Relaxed point defects in CsAlSb4 (Pnma)

Each is one defect in a periodic cell, named by the atoms that it adds and removes. Nearby atoms may have rearranged, and its site needn't be the most stable one. Unless it was free, the lattice is the bulk crystal's, which may come from another functional.

One Sb vacancy (Al12Cs12Sb47, charge -2, atomic moments summing to 0.4 μB), relaxed in r2SCAN:
71
Lattice="10.9701 0 0 0 12.8173 0 0 0 18.8222" pbc="T T T"
Sb 10.699 1.135 0.923
Sb 10.677 5.366 0.901
Sb 10.618 9.659 0.908
Cs 7.431 11.812 1.437
Cs 7.445 3.289 1.489
Cs 7.357 7.385 1.532
Sb 3.61 3.284 2.064
Sb 3.461 7.502 2.081
Sb 3.462 11.797 2.088
Al 1.992 1.198 2.483
Al 1.954 5.313 2.454
Al 1.888 9.635 2.483
Sb 6.419 1.216 4.437
Sb 6.201 9.625 4.394
Sb 10.07 7.481 4.521
Sb 10.048 3.215 4.647
Sb 10.04 11.77 4.627
Sb 4.34 7.51 4.802
Sb 4.485 11.906 4.758
Sb 0.983 1.082 4.989
Sb 5.173 3.835 4.991
Sb 0.986 5.349 4.974
Sb 1.014 9.593 5.027
Al 7.163 5.009 6.58
Al 7.312 9.535 6.813
Al 7.449 0.968 6.873
Sb 8.705 7.239 7.025
Sb 8.994 3.138 7.303
Sb 8.989 11.609 7.292
Cs 2.038 3.21 8.032
Cs 1.851 7.471 8.097
Cs 1.973 11.762 8.082
Sb 5.173 5.353 8.414
Sb 5.232 1.049 8.461
Sb 5.184 9.578 8.531
Sb 5.8 3.223 10.257
Sb 5.825 11.734 10.333
Sb 5.835 7.478 10.378
Cs 9.04 1.057 10.627
Cs 9.026 5.345 10.565
Cs 9.043 9.563 10.613
Sb 2.042 1.076 11.497
Sb 2.042 5.359 11.511
Sb 2.039 9.625 11.516
Al 3.635 3.218 11.886
Al 3.642 7.497 11.932
Al 3.638 11.76 11.924
Sb 9.99 3.217 13.762
Sb 10.008 7.482 13.779
Sb 10 11.751 13.774
Sb 0.932 1.066 14.136
Sb 6.465 1.071 14.104
Sb 6.464 5.363 14.096
Sb 6.46 9.623 14.122
Sb 0.94 5.326 14.15
Sb 0.944 9.606 14.157
Sb 4.559 3.231 14.424
Sb 4.548 7.502 14.477
Sb 4.547 11.776 14.467
Al 9.101 3.226 16.322
Al 9.111 7.502 16.335
Al 9.114 11.776 16.337
Sb 7.525 1.09 16.764
Sb 7.525 5.362 16.757
Sb 7.536 9.635 16.789
Cs 3.572 1.142 17.577
Cs 3.558 5.357 17.57
Cs 3.573 9.646 17.588
Sb 0.335 3.243 17.882
Sb 0.336 7.518 17.917
Sb 0.341 11.796 17.921
